Relaxed structures from a DFT study of an O vacancy in amorphous In-Ga-Zn oxide (In:Ga:Zn = 1:3:6)

They can include metastable forms and reference structures, such as a clean host or a free molecule. Learned potentials proposed many of the starting structures, and made any amorphous part.

A periodic cell (Ga21In7O83Zn42, charge +2), relaxed in r2SCAN:
153
Lattice="12.533 0 0 0 12.533 0 0 0 12.533" pbc="T T T"
O 7.78 2.098 0.018
Zn 10.923 2.675 0.021
Zn 12.18 8.652 0.028
Ga 5.596 9.955 0.122
Ga 12.444 5.489 0.173
Zn 9.863 10.382 0.241
In 8.118 4.458 0.331
O 1.702 5.044 0.306
Zn 2.612 11.157 0.552
O 6.154 4.96 0.767
O 11.728 10.482 0.804
Zn 8.866 0.462 0.921
O 3.708 7.529 0.862
O 8.346 9.465 0.955
O 10.873 0.982 1.13
O 11.626 4.111 1.085
O 11.964 7.023 1.177
O 1.798 9.667 1.515
O 6.912 0.235 1.589
Zn 3.999 1.358 1.576
Zn 2.683 6.063 1.56
O 2.797 0.007 1.934
O 5.012 10.14 1.852
O 8.808 5.358 2.142
Zn 10.401 6.382 2.156
Zn 5.444 4.256 2.385
Zn 0.22 10.376 2.437
In 3.388 8.894 2.574
Zn 8.11 8.785 2.672
O 4.916 2.447 2.808
Zn 6.087 11.385 2.795
Zn 12.214 3.869 2.948
Ga 11.202 0.732 2.956
Zn 6.804 1.5 3
O 3.963 5.354 2.965
Zn 0.216 7.334 3.011
O 9.555 12.419 3.1
O 0.169 12.208 3.219
O 2.006 6.896 3.286
O 9.781 7.934 3.253
O 11.688 5.713 3.577
Ga 2.006 12.341 3.564
O 11.116 2.408 3.706
Ga 8.078 5.825 3.798
O 7.15 7.479 3.801
O 7.453 10.341 3.829
O 12.392 9.089 3.88
O 1.364 3.783 3.959
O 6.467 4.943 3.979
Zn 5.27 6.558 4.015
Ga 2.461 5.226 4.108
O 5.478 0.278 4.18
O 2.453 10.662 4.227
O 4.429 8.401 4.296
Ga 4.289 1.718 4.445
O 7.679 2.379 4.367
Ga 8.9 11.381 4.414
Zn 9.504 2.522 4.638
Ga 10.683 8.763 4.574
O 2.575 1.151 4.679
O 9.258 5.267 5.249
Ga 11.113 5.704 5.295
In 6.512 8.928 5.287
Zn 0.989 9.851 5.301
Zn 1.23 2.463 5.415
Zn 6.531 3.542 5.366
O 10.067 10.279 5.377
Zn 3.725 10.148 5.577
O 4.692 3.01 5.673
O 3.105 5.513 5.807
O 11.139 7.477 5.834
Zn 6.307 12.373 5.834
Zn 3.532 7.382 6.016
O 8.304 12.155 5.968
O 5.444 10.599 6.15
O 12.343 1.386 6.183
O 5.533 7.206 6.229
O 2.432 8.866 6.44
O 11.889 4.628 6.493
O 9.435 2.726 6.664
Ga 3.717 4.017 6.885
O 7.083 4.566 6.944
O 7.811 9.352 6.885
O 0.376 10.696 6.912
Ga 8.91 4.49 6.993
Zn 11.377 2.772 7.108
O 2.06 3.239 7.169
Ga 9.366 10.707 7.221
Ga 12.324 12.419 7.255
O 6.402 0.842 7.48
Ga 6.082 6.019 7.461
Zn 11.409 8.123 7.508
In 8.545 0.926 7.674
O 10.515 12.228 7.758
Zn 0.754 4.615 7.885
Zn 6.505 10.605 7.881
Zn 1.479 9.409 8.043
O 4.575 5.16 8.137
O 10.069 9.26 8.271
Zn 8.302 8.377 8.475
Zn 2.505 1.85 8.554
O 4.353 2.523 8.617
O 9.434 5.212 8.631
O 8.132 11.464 8.605
O 0.956 0.571 8.652
O 11.979 3.428 8.862
O 7.019 6.82 8.867
Ga 5.41 1.039 8.995
O 12.521 8.295 8.982
O 1.622 5.861 9.072
O 5.245 9.894 9.075
O 9.255 1.688 9.453
Zn 3.455 6.082 9.513
O 3.969 0.025 9.644
O 2.248 10.149 9.58
Zn 5.196 3.82 9.762
Ga 8.001 5.494 9.788
Zn 0.262 2.058 9.9
Zn 11.071 9.565 9.935
Zn 1.08 11.603 9.92
Zn 10.35 0.191 10.047
Zn 10.738 4.381 9.995
Ga 3.933 10.732 9.966
O 7.09 3.934 10.095
Ga 0.519 6.91 10.111
Zn 5.913 8.391 10.064
O 7.81 9.132 10.178
O 6.614 1.206 10.389
O 11.731 11.314 10.382
O 2.083 2.474 10.505
O 4.219 7.493 10.514
Zn 7.871 11.121 10.533
Ga 8.111 2.422 10.682
O 11.895 5.697 10.942
O 4.163 4.845 11.031
Zn 3.077 0.951 11.234
O 11.585 1.449 11.189
O 9.549 3.667 11.45
Zn 2.484 4.027 11.462
O 8.231 6.13 11.494
O 1.101 7.878 11.546
O 10.432 8.771 11.578
Zn 2.89 8.451 11.731
O 3.874 10.199 11.804
O 6.385 11.381 11.792
O 9.276 11.951 11.753
O 1.619 12.248 11.78
In 8.405 8.131 11.903
Ga 6.31 0.701 12.238
In 5.107 6.411 12.235
O 6.216 8.251 12.174
In 12.098 12.304 12.328
O 4.58 1.357 12.352

A periodic cell (Ga21In7O83Zn42, charge +2), relaxed in HSE06:
153
Lattice="12.533 0 0 0 12.533 0 0 0 12.533" pbc="T T T"
O 7.773 2.099 0.009
Zn 10.914 2.665 0.03
Zn 12.165 8.628 0.026
Ga 5.585 9.958 0.107
Ga 12.447 5.478 0.181
Zn 9.879 10.357 0.235
In 8.117 4.483 0.317
O 1.703 5.045 0.304
Zn 2.609 11.167 0.56
O 6.157 4.97 0.743
O 11.745 10.475 0.797
Zn 8.858 0.467 0.892
O 3.72 7.521 0.856
O 8.383 9.416 0.958
O 10.861 0.958 1.126
O 11.644 4.093 1.085
O 11.967 7.009 1.185
O 1.829 9.672 1.539
O 6.92 0.243 1.584
Zn 3.988 1.381 1.573
Zn 2.681 6.069 1.56
O 5.03 10.137 1.842
O 2.805 0.018 1.939
O 8.799 5.372 2.128
Zn 10.406 6.376 2.174
Zn 5.447 4.274 2.372
Zn 0.233 10.374 2.437
In 3.422 8.892 2.55
Zn 8.124 8.784 2.688
O 4.916 2.462 2.805
Zn 6.11 11.385 2.783
Ga 11.199 0.717 2.949
Zn 6.792 1.508 2.998
Zn 12.207 3.852 2.958
O 3.964 5.356 2.962
Zn 0.212 7.326 3.029
O 9.569 12.403 3.13
O 0.18 12.215 3.199
O 1.996 6.871 3.28
O 9.778 7.913 3.286
O 11.684 5.699 3.589
Ga 2.009 12.356 3.56
O 11.107 2.386 3.699
Ga 8.085 5.837 3.795
O 7.15 7.484 3.817
O 7.46 10.34 3.835
O 12.387 9.09 3.883
O 1.366 3.78 3.962
O 6.478 4.953 3.961
Zn 5.275 6.559 4.02
Ga 2.462 5.217 4.097
O 5.479 0.292 4.173
O 2.444 10.697 4.248
O 4.418 8.4 4.281
Ga 4.295 1.73 4.439
O 7.682 2.388 4.354
Ga 8.906 11.371 4.433
Ga 10.689 8.755 4.588
O 2.586 1.166 4.667
Zn 9.503 2.485 4.653
Zn 6.536 3.556 5.347
O 9.254 5.284 5.256
Ga 11.108 5.703 5.302
In 6.515 8.927 5.292
Zn 0.99 9.87 5.301
Zn 1.239 2.46 5.423
O 10.059 10.261 5.392
Zn 3.72 10.152 5.573
O 4.699 3.012 5.674
O 3.111 5.515 5.788
O 11.163 7.472 5.837
Zn 6.308 12.37 5.819
Zn 3.52 7.389 5.995
O 8.305 12.16 5.973
O 5.448 10.59 6.131
O 12.347 1.399 6.202
O 5.526 7.211 6.218
O 2.431 8.872 6.438
O 11.871 4.638 6.513
O 9.423 2.721 6.675
Ga 3.717 4.03 6.867
O 7.085 4.582 6.928
O 7.804 9.355 6.883
O 0.376 10.713 6.913
Ga 8.906 4.487 6.988
Zn 11.367 2.78 7.123
O 2.071 3.252 7.172
Ga 9.374 10.704 7.232
Ga 12.324 12.428 7.263
Ga 6.079 6.025 7.447
O 6.399 0.772 7.507
Zn 11.385 8.099 7.524
In 8.539 0.904 7.688
O 10.514 12.229 7.751
Zn 0.75 4.609 7.898
Zn 6.505 10.624 7.87
Zn 1.469 9.416 8.036
O 4.577 5.161 8.12
O 10.064 9.252 8.273
Zn 8.288 8.388 8.473
Zn 2.507 1.865 8.558
O 4.364 2.515 8.62
O 9.423 5.211 8.627
O 8.152 11.45 8.613
O 0.952 0.581 8.657
O 11.975 3.431 8.879
O 7.013 6.817 8.852
Ga 5.401 1.03 9.003
O 12.523 8.281 8.977
O 1.622 5.862 9.084
O 5.258 9.922 9.088
O 9.231 1.673 9.459
Zn 3.462 6.078 9.505
O 2.248 10.166 9.562
O 3.96 0.026 9.653
Zn 5.197 3.819 9.758
Ga 7.991 5.497 9.774
Zn 0.259 2.056 9.913
Zn 11.079 9.559 9.931
Zn 1.079 11.613 9.926
Zn 10.732 4.399 10
Ga 3.925 10.736 9.961
Zn 10.34 0.189 10.065
O 7.093 3.938 10.086
Ga 0.524 6.911 10.118
Zn 5.907 8.402 10.058
O 7.807 9.124 10.182
O 6.597 1.217 10.394
O 11.73 11.311 10.385
O 2.082 2.48 10.509
O 4.221 7.491 10.51
Zn 7.861 11.111 10.539
Ga 8.098 2.427 10.681
O 4.17 4.854 11.025
O 11.902 5.701 10.953
Zn 3.068 0.952 11.234
O 11.582 1.44 11.2
O 9.539 3.672 11.463
Zn 2.496 4.034 11.463
O 8.228 6.139 11.475
O 1.102 7.889 11.54
O 10.43 8.755 11.566
Zn 2.895 8.447 11.727
O 3.868 10.203 11.798
O 6.383 11.388 11.802
O 9.278 11.927 11.755
O 1.605 12.252 11.793
In 8.402 8.128 11.892
Ga 6.301 0.709 12.236
In 5.11 6.421 12.223
O 6.211 8.258 12.166
In 12.09 12.293 12.324
O 4.573 1.357 12.355

A periodic cell (Ga21In7O83Zn42, charge +2), relaxed in r2SCAN:
153
Lattice="12.533 0 0 0 12.533 0 0 0 12.533" pbc="T T T"
Zn 12.193 8.714 0.048
Zn 10.894 2.574 0.166
Ga 12.347 5.581 0.2
Ga 5.73 9.751 0.164
Zn 7.754 12.461 0.247
O 1.607 5.213 0.416
Zn 9.855 10.336 0.373
Zn 2.869 11.294 0.482
In 8.193 4.712 0.608
O 6.178 4.942 0.878
O 8.209 9.476 0.918
O 11.72 10.472 0.875
O 3.776 7.509 0.996
O 11.457 4.219 1.054
O 11.962 7.116 1.217
O 11.319 1.026 1.276
Zn 4.734 0.955 1.434
O 1.986 9.768 1.509
Zn 2.662 6.119 1.684
O 6.685 0.266 1.775
O 5.222 9.969 1.912
O 3.257 12.4 2.065
O 8.844 5.627 2.327
Zn 10.367 6.74 2.273
Zn 0.369 10.395 2.402
Zn 5.414 4.241 2.494
O 4.989 2.405 2.714
Zn 8.049 8.917 2.726
In 3.474 8.981 2.707
Zn 12.084 4.092 2.899
Ga 11.473 0.757 3.043
Zn 5.945 11.383 2.969
O 3.934 5.352 3.063
Zn 0.241 7.423 3.055
O 9.909 8.432 3.097
Zn 6.914 1.499 3.161
O 0.371 12.156 3.295
O 2.044 7.065 3.361
Ga 2.214 12.321 3.528
O 9.807 0.301 3.729
O 11.603 5.904 3.652
O 11.488 2.443 3.904
O 1.268 4.043 3.878
O 7.28 7.57 3.947
O 12.515 9.193 3.923
O 7.491 10.475 3.899
Ga 8.074 5.878 3.998
O 6.479 4.971 4.068
Zn 5.29 6.533 4.102
Ga 2.423 5.394 4.188
O 5.431 0.343 4.277
Ga 4.232 1.802 4.34
O 4.544 8.317 4.343
O 7.825 2.519 4.362
O 2.656 10.758 4.416
O 2.475 1.338 4.503
Ga 8.935 11.471 4.535
Ga 10.772 8.942 4.582
Zn 9.647 2.128 4.675
Zn 0.863 2.447 4.882
Zn 1.168 9.854 5.325
Zn 6.548 3.467 5.42
O 9.282 5.441 5.41
Ga 11.14 5.887 5.421
In 6.438 8.958 5.36
O 10.069 10.357 5.498
O 4.643 3.106 5.592
O 3.016 5.719 5.897
O 11.191 7.673 5.874
Zn 6.282 12.386 5.902
Zn 3.657 7.625 6.097
O 8.24 12.173 6.092
Zn 3.568 10.912 6.181
O 0.033 1.275 6.314
O 5.565 7.085 6.327
O 5.464 10.636 6.262
O 11.888 4.689 6.531
O 2.553 9.082 6.572
O 9.53 2.653 6.671
Ga 3.612 4.145 6.722
O 7.774 9.309 6.938
O 0.163 10.505 6.943
Zn 11.472 2.759 7.03
O 7.138 4.444 7.004
Ga 8.966 4.413 6.972
O 3.453 0.158 7.116
O 2.095 3.24 7.14
O 6.312 1.191 7.345
Zn 1.925 1.309 7.303
Zn 11.54 8.805 7.341
Ga 9.159 10.726 7.299
Ga 12.124 12.249 7.351
Ga 6.061 5.841 7.528
In 8.401 0.996 7.743
Zn 0.854 4.595 7.856
O 10.36 12.238 7.87
Zn 1.525 9.293 8.15
Zn 6.337 10.433 8.051
Ga 4.776 0.726 8.245
O 4.588 4.85 8.203
O 9.994 9.343 8.346
Zn 8.322 8.244 8.43
O 7.918 11.488 8.636
O 0.749 0.439 8.69
O 9.445 5.101 8.664
O 12.06 3.368 8.787
O 5.097 9.192 8.834
O 7.029 6.649 8.923
O 12.507 8.351 8.98
O 1.637 5.89 9.071
O 5.071 11.79 9.437
O 9.114 1.68 9.536
O 2.332 10.266 9.52
Zn 11.042 4.676 9.649
Zn 3.479 5.877 9.579
O 4.581 1.74 9.77
Ga 8.03 5.374 9.843
Zn 0.235 1.987 9.898
Zn 5.163 3.528 9.939
Ga 4.078 10.247 9.906
Zn 11.037 9.531 9.993
Zn 1.079 11.563 10.014
Zn 10.307 0.186 10.08
Ga 0.574 6.998 10.089
Zn 5.934 8.04 10.088
O 7.076 3.861 10.17
O 7.811 8.943 10.152
O 11.708 11.275 10.432
Zn 7.99 10.869 10.467
O 4.132 7.306 10.649
O 1.806 2.66 10.734
Ga 8.087 2.427 10.823
O 11.902 5.789 10.924
Ga 5.532 0.252 10.965
O 4.151 4.67 11.142
O 11.456 1.447 11.183
Zn 2.779 1.243 11.331
O 6.915 1.274 11.547
O 8.542 6.008 11.501
O 1.097 7.961 11.546
Zn 2.365 4.149 11.624
O 10.418 8.754 11.65
O 6.477 11.174 11.749
O 9.251 11.808 11.73
O 4.018 10.001 11.785
O 1.575 12.232 11.822
In 8.449 8.049 11.919
Zn 2.885 8.381 11.962
O 4.211 0.43 12.209
O 6.287 8.014 12.166
O 9.038 3.09 12.265
In 5.027 6.282 12.331
In 12.08 12.299 12.355

A periodic cell (Ga21In7O83Zn42, charge +2), relaxed in HSE06:
153
Lattice="12.533 0 0 0 12.533 0 0 0 12.533" pbc="T T T"
Zn 12.174 8.688 0.053
Ga 5.705 9.769 0.146
Zn 10.878 2.563 0.178
Ga 12.36 5.565 0.197
Zn 7.723 12.454 0.226
O 1.617 5.216 0.398
Zn 9.849 10.316 0.358
Zn 2.846 11.243 0.517
In 8.18 4.731 0.591
O 6.176 4.956 0.859
O 8.225 9.439 0.926
O 11.708 10.45 0.886
O 3.775 7.491 0.975
O 11.488 4.201 1.052
O 11.97 7.091 1.222
O 11.264 0.996 1.272
Zn 4.743 0.934 1.444
O 1.986 9.742 1.563
Zn 2.662 6.107 1.68
O 6.684 0.254 1.78
O 5.205 9.972 1.896
O 3.236 12.408 2.046
O 8.84 5.616 2.314
Zn 10.382 6.708 2.284
Zn 0.357 10.391 2.416
Zn 5.413 4.244 2.477
O 4.997 2.407 2.712
In 3.496 8.935 2.68
Zn 8.068 8.897 2.738
Zn 12.095 4.081 2.903
Ga 11.46 0.745 3.033
Zn 5.969 11.363 2.961
O 3.939 5.347 3.058
Zn 0.245 7.417 3.067
O 9.912 8.385 3.127
Zn 6.901 1.5 3.16
O 0.373 12.169 3.268
O 2.044 7.037 3.354
Ga 2.213 12.326 3.519
O 9.815 0.279 3.744
O 11.615 5.891 3.668
O 11.494 2.422 3.895
O 1.277 4.031 3.883
O 12.51 9.184 3.936
O 7.504 10.461 3.9
Ga 8.081 5.872 3.991
O 7.279 7.559 3.96
O 6.491 4.966 4.05
Zn 5.299 6.522 4.11
Ga 2.431 5.377 4.182
O 5.432 0.345 4.266
Ga 4.24 1.806 4.335
O 4.546 8.311 4.325
O 7.834 2.516 4.35
O 2.638 10.797 4.447
O 2.486 1.347 4.474
Ga 8.945 11.452 4.543
Ga 10.776 8.92 4.596
Zn 9.646 2.109 4.679
Zn 0.858 2.413 4.854
Zn 1.168 9.868 5.331
Zn 6.558 3.469 5.409
O 9.288 5.439 5.406
Ga 11.144 5.883 5.431
In 6.44 8.948 5.361
O 10.068 10.335 5.501
O 4.65 3.107 5.588
O 3.029 5.709 5.883
O 11.201 7.663 5.888
Zn 6.299 12.377 5.88
Zn 3.644 7.628 6.073
O 8.257 12.164 6.091
O 5.471 10.631 6.242
Zn 3.576 10.934 6.179
O 0.047 1.282 6.335
O 5.561 7.096 6.318
O 11.889 4.695 6.546
O 2.551 9.084 6.572
O 9.536 2.655 6.676
Ga 3.627 4.146 6.72
O 7.769 9.31 6.931
Zn 11.477 2.767 7.046
Ga 8.97 4.413 6.967
O 7.146 4.465 6.985
O 0.161 10.516 6.951
O 3.469 0.186 7.117
O 2.134 3.248 7.193
O 6.34 1.181 7.315
Zn 1.929 1.318 7.337
Zn 11.546 8.812 7.346
Ga 9.161 10.725 7.3
Ga 12.129 12.256 7.366
Ga 6.074 5.856 7.512
In 8.408 0.986 7.739
Zn 0.868 4.594 7.859
O 10.362 12.24 7.866
Zn 6.338 10.437 8.032
Ga 4.804 0.747 8.223
O 4.603 4.875 8.186
Zn 1.536 9.314 8.155
O 9.994 9.343 8.339
Zn 8.326 8.255 8.424
O 7.921 11.486 8.626
O 0.741 0.444 8.71
O 9.446 5.11 8.656
O 12.071 3.378 8.802
O 7.035 6.657 8.909
O 5.094 9.237 8.855
O 12.518 8.352 8.976
O 1.637 5.894 9.085
O 5.07 11.832 9.442
O 9.091 1.67 9.532
O 2.34 10.313 9.505
Zn 11.044 4.692 9.64
Zn 3.486 5.893 9.56
O 4.669 1.781 9.726
Ga 8.038 5.393 9.834
Zn 0.228 1.996 9.919
Zn 5.188 3.572 9.914
Ga 4.079 10.304 9.912
Zn 11.033 9.519 9.99
Zn 1.057 11.561 10.039
Zn 10.29 0.182 10.085
Ga 0.571 7.004 10.092
Zn 5.933 8.061 10.075
O 7.81 8.947 10.146
O 7.1 3.88 10.163
O 11.691 11.264 10.442
Zn 7.944 10.88 10.464
O 4.146 7.308 10.636
Ga 8.088 2.441 10.82
O 1.767 2.631 10.843
Ga 5.495 0.355 10.936
O 11.903 5.796 10.925
O 4.165 4.694 11.124
O 11.444 1.429 11.192
Zn 2.646 1.206 11.523
O 8.521 6.03 11.498
O 1.093 7.979 11.535
O 6.922 1.29 11.552
Zn 2.404 4.151 11.619
O 10.409 8.735 11.641
O 6.444 11.19 11.742
O 9.235 11.788 11.727
O 3.992 10.01 11.782
In 8.434 8.061 11.907
Zn 2.894 8.36 11.927
O 1.518 12.171 11.886
O 4.205 0.479 12.206
O 6.275 8.037 12.154
O 9.036 3.125 12.253
In 5.039 6.298 12.314
In 12.021 12.273 12.361

A periodic cell (Ga21In7O83Zn42, charge +2), relaxed in r2SCAN:
153
Lattice="12.533 0 0 0 12.533 0 0 0 12.533" pbc="T T T"
O 7.766 2.085 0.015
Zn 10.924 2.687 0.027
Zn 12.184 8.646 0.026
Ga 5.602 9.941 0.12
Ga 12.444 5.493 0.16
Zn 9.863 10.381 0.227
In 8.122 4.466 0.337
O 1.693 5.013 0.304
Zn 2.619 11.151 0.56
O 6.153 4.951 0.766
O 3.697 7.494 0.845
O 11.728 10.48 0.796
Zn 8.85 0.468 0.904
O 8.338 9.472 0.943
O 10.855 0.985 1.122
O 11.607 4.134 1.098
O 11.967 7.02 1.179
O 1.808 9.661 1.525
O 6.893 0.225 1.58
Zn 4.004 1.358 1.571
Zn 2.685 6.021 1.557
O 5.024 10.106 1.854
O 2.821 12.525 1.945
O 8.81 5.356 2.152
Zn 10.414 6.362 2.163
Zn 5.464 4.26 2.4
Zn 0.226 10.383 2.426
In 3.398 8.843 2.546
Zn 8.092 8.791 2.658
O 4.921 2.449 2.803
Zn 6.067 11.383 2.794
Ga 11.195 0.743 2.947
Zn 6.8 1.49 2.994
Zn 12.193 3.9 2.974
O 3.972 5.349 2.982
Zn 0.221 7.336 3.013
O 9.541 12.445 3.112
O 0.168 12.225 3.184
O 2.012 6.886 3.275
O 9.742 7.903 3.262
O 11.683 5.743 3.621
Ga 1.996 12.355 3.562
O 11.117 2.413 3.71
Ga 8.097 5.858 3.811
O 7.124 7.491 3.787
O 7.446 10.347 3.824
O 12.379 9.099 3.854
O 1.357 3.782 3.961
O 6.496 4.945 3.988
Zn 5.277 6.548 4.034
Ga 2.46 5.218 4.117
O 5.468 0.274 4.182
O 4.41 8.412 4.303
O 2.408 10.692 4.272
Ga 4.288 1.723 4.439
O 7.671 2.36 4.369
Ga 8.892 11.386 4.41
Zn 9.496 2.503 4.625
Ga 10.666 8.757 4.551
O 2.572 1.163 4.673
O 9.267 5.355 5.289
In 6.51 8.931 5.28
Zn 0.988 9.809 5.301
Zn 1.216 2.452 5.414
Zn 6.535 3.536 5.37
Ga 11.131 5.795 5.36
O 10.048 10.274 5.365
Zn 3.733 10.156 5.541
O 4.685 3.023 5.66
O 3.092 5.509 5.818
Zn 6.297 12.382 5.844
O 11.206 7.572 5.872
Zn 3.536 7.374 6.009
O 8.296 12.147 5.978
O 5.439 10.602 6.147
O 12.342 1.329 6.177
O 5.537 7.192 6.213
O 2.442 8.866 6.441
O 11.889 4.617 6.477
O 9.436 2.734 6.647
Ga 3.71 4.002 6.895
O 7.088 4.556 6.947
O 7.79 9.345 6.892
O 0.216 10.533 6.946
Ga 8.919 4.503 6.986
Zn 11.384 2.753 7.076
O 2.044 3.226 7.162
Ga 9.29 10.739 7.222
Zn 11.589 8.681 7.335
Ga 12.278 12.362 7.263
O 6.394 0.924 7.443
Ga 6.084 6.01 7.455
In 8.525 0.96 7.673
O 10.477 12.236 7.767
Zn 0.737 4.62 7.875
Zn 6.473 10.569 7.886
O 4.572 5.16 8.136
Zn 1.587 9.316 8.094
O 10.049 9.335 8.274
Zn 2.482 1.828 8.534
Zn 8.347 8.356 8.465
O 0.945 0.512 8.625
O 4.327 2.527 8.6
O 9.426 5.182 8.643
O 8.06 11.497 8.598
O 11.972 3.404 8.841
O 7.028 6.817 8.854
Ga 5.408 1.054 8.972
O 1.603 5.877 9.049
O 0 8.345 8.973
O 5.217 9.857 9.072
O 9.246 1.693 9.459
Zn 3.432 6.067 9.513
O 3.978 0.024 9.63
O 2.27 10.156 9.6
Zn 5.183 3.816 9.754
Ga 7.996 5.486 9.786
Zn 0.244 2.026 9.872
Zn 11.071 9.548 9.94
Zn 1.064 11.573 9.933
Zn 10.737 4.364 9.982
Ga 3.955 10.74 9.989
Zn 10.332 0.193 10.059
O 7.073 3.936 10.104
Ga 0.478 6.928 10.072
Zn 5.921 8.365 10.051
O 7.813 9.125 10.162
O 6.598 1.215 10.377
O 11.716 11.315 10.39
O 2.063 2.451 10.482
O 4.218 7.473 10.506
Zn 7.856 11.116 10.52
Ga 8.098 2.426 10.684
O 11.89 5.689 10.928
O 4.141 4.827 11.026
Zn 3.068 0.942 11.219
O 11.584 1.454 11.194
Zn 2.463 4.002 11.448
O 9.541 3.665 11.457
O 8.219 6.129 11.491
O 1.091 7.856 11.534
O 10.43 8.761 11.582
Zn 2.882 8.432 11.712
O 9.258 11.946 11.742
O 3.874 10.182 11.815
O 6.363 11.375 11.773
O 1.619 12.237 11.785
In 8.402 8.13 11.895
Ga 6.296 0.697 12.225
In 5.107 6.391 12.221
O 6.214 8.239 12.164
O 4.565 1.35 12.341
In 12.097 12.309 12.332

A periodic cell (Ga21In7O83Zn42, charge +2), relaxed in HSE06:
153
Lattice="12.533 0 0 0 12.533 0 0 0 12.533" pbc="T T T"
O 7.759 2.074 0.001
Zn 10.913 2.677 0.039
Zn 12.171 8.623 0.023
Ga 5.591 9.943 0.104
Ga 12.445 5.481 0.167
Zn 9.881 10.357 0.224
In 8.126 4.501 0.323
O 1.692 5.011 0.303
Zn 2.617 11.158 0.571
O 6.159 4.962 0.741
O 3.708 7.484 0.837
O 11.747 10.474 0.79
Zn 8.84 0.47 0.873
O 8.374 9.425 0.946
O 10.841 0.96 1.119
O 11.622 4.119 1.098
O 11.974 7.006 1.186
O 6.899 0.229 1.577
Zn 3.995 1.377 1.571
Zn 2.683 6.023 1.555
O 1.841 9.666 1.556
O 5.042 10.099 1.843
O 2.832 0 1.955
O 8.803 5.372 2.139
Zn 10.422 6.358 2.181
Zn 5.469 4.277 2.386
Zn 0.24 10.382 2.429
In 3.434 8.832 2.522
Zn 8.104 8.789 2.671
O 4.924 2.461 2.799
Zn 6.088 11.381 2.782
Ga 11.191 0.73 2.94
Zn 6.79 1.494 2.993
Zn 12.188 3.886 2.985
O 3.975 5.351 2.976
Zn 0.222 7.329 3.03
O 9.554 12.433 3.145
O 0.177 12.234 3.163
O 2.008 6.864 3.267
O 9.739 7.884 3.292
O 11.682 5.734 3.635
Ga 1.997 12.373 3.562
O 11.108 2.394 3.702
Ga 8.104 5.87 3.808
O 7.124 7.495 3.803
O 7.453 10.344 3.83
O 12.373 9.098 3.857
O 1.359 3.782 3.962
O 6.508 4.954 3.969
Zn 5.282 6.545 4.044
Ga 2.464 5.211 4.106
O 5.469 0.285 4.177
O 4.4 8.413 4.29
O 2.392 10.737 4.31
Ga 4.296 1.735 4.434
O 7.674 2.368 4.357
Ga 8.898 11.375 4.427
Zn 9.496 2.471 4.639
Ga 10.671 8.749 4.561
O 2.582 1.185 4.658
O 9.265 5.365 5.293
In 6.511 8.93 5.282
Zn 0.983 9.829 5.306
Zn 1.224 2.45 5.42
Zn 6.54 3.549 5.352
Ga 11.126 5.793 5.368
O 10.043 10.258 5.377
Zn 3.725 10.155 5.541
O 4.694 3.025 5.661
O 3.1 5.509 5.8
Zn 6.298 12.377 5.833
O 11.221 7.567 5.873
Zn 3.521 7.378 5.994
O 8.298 12.143 5.986
O 5.443 10.594 6.131
O 12.347 1.336 6.196
O 5.528 7.196 6.202
O 2.438 8.87 6.442
O 11.872 4.624 6.494
O 9.425 2.729 6.658
Ga 3.712 4.011 6.879
O 7.09 4.573 6.931
O 7.786 9.342 6.887
Ga 8.916 4.5 6.981
O 0.208 10.542 6.954
Zn 11.375 2.757 7.092
O 2.053 3.24 7.164
Ga 9.293 10.74 7.229
Zn 11.575 8.667 7.346
Ga 12.274 12.368 7.272
Ga 6.081 6.015 7.441
O 6.393 0.88 7.46
In 8.517 0.942 7.686
O 10.473 12.24 7.763
Zn 0.731 4.617 7.885
Zn 6.474 10.571 7.873
O 4.574 5.161 8.12
Zn 1.572 9.329 8.089
O 10.044 9.337 8.275
Zn 2.482 1.844 8.537
Zn 8.341 8.363 8.459
O 0.938 0.52 8.631
O 4.334 2.523 8.601
O 9.415 5.179 8.639
O 8.068 11.487 8.601
O 7.022 6.814 8.84
O 11.968 3.406 8.858
Ga 5.398 1.05 8.974
O -0.001 8.335 8.972
O 1.602 5.882 9.056
O 5.229 9.88 9.085
O 9.221 1.681 9.466
Zn 3.437 6.062 9.503
O 3.972 0.025 9.634
O 2.271 10.174 9.583
Zn 5.184 3.816 9.75
Ga 7.987 5.489 9.773
Zn 0.241 2.026 9.887
Zn 11.076 9.547 9.937
Zn 1.065 11.585 9.942
Zn 10.731 4.382 9.987
Zn 5.917 8.371 10.043
Ga 3.948 10.744 9.984
Zn 10.323 0.193 10.078
O 7.074 3.942 10.098
Ga 0.481 6.928 10.078
O 7.812 9.117 10.161
O 6.576 1.228 10.378
O 11.717 11.314 10.395
O 2.063 2.455 10.485
O 4.222 7.469 10.501
Zn 7.846 11.105 10.522
Ga 8.082 2.431 10.685
O 11.896 5.693 10.938
O 4.146 4.834 11.021
Zn 3.063 0.942 11.22
O 11.582 1.446 11.206
O 9.529 3.67 11.472
Zn 2.474 4.006 11.451
O 8.224 6.141 11.47
O 1.093 7.867 11.527
O 10.429 8.747 11.571
Zn 2.889 8.428 11.704
O 9.26 11.919 11.742
O 3.867 10.186 11.809
O 6.361 11.38 11.78
O 1.608 12.241 11.8
In 8.4 8.131 11.882
Ga 6.288 0.703 12.221
In 5.109 6.399 12.208
O 6.21 8.244 12.153
O 4.559 1.347 12.347
In 12.091 12.299 12.329
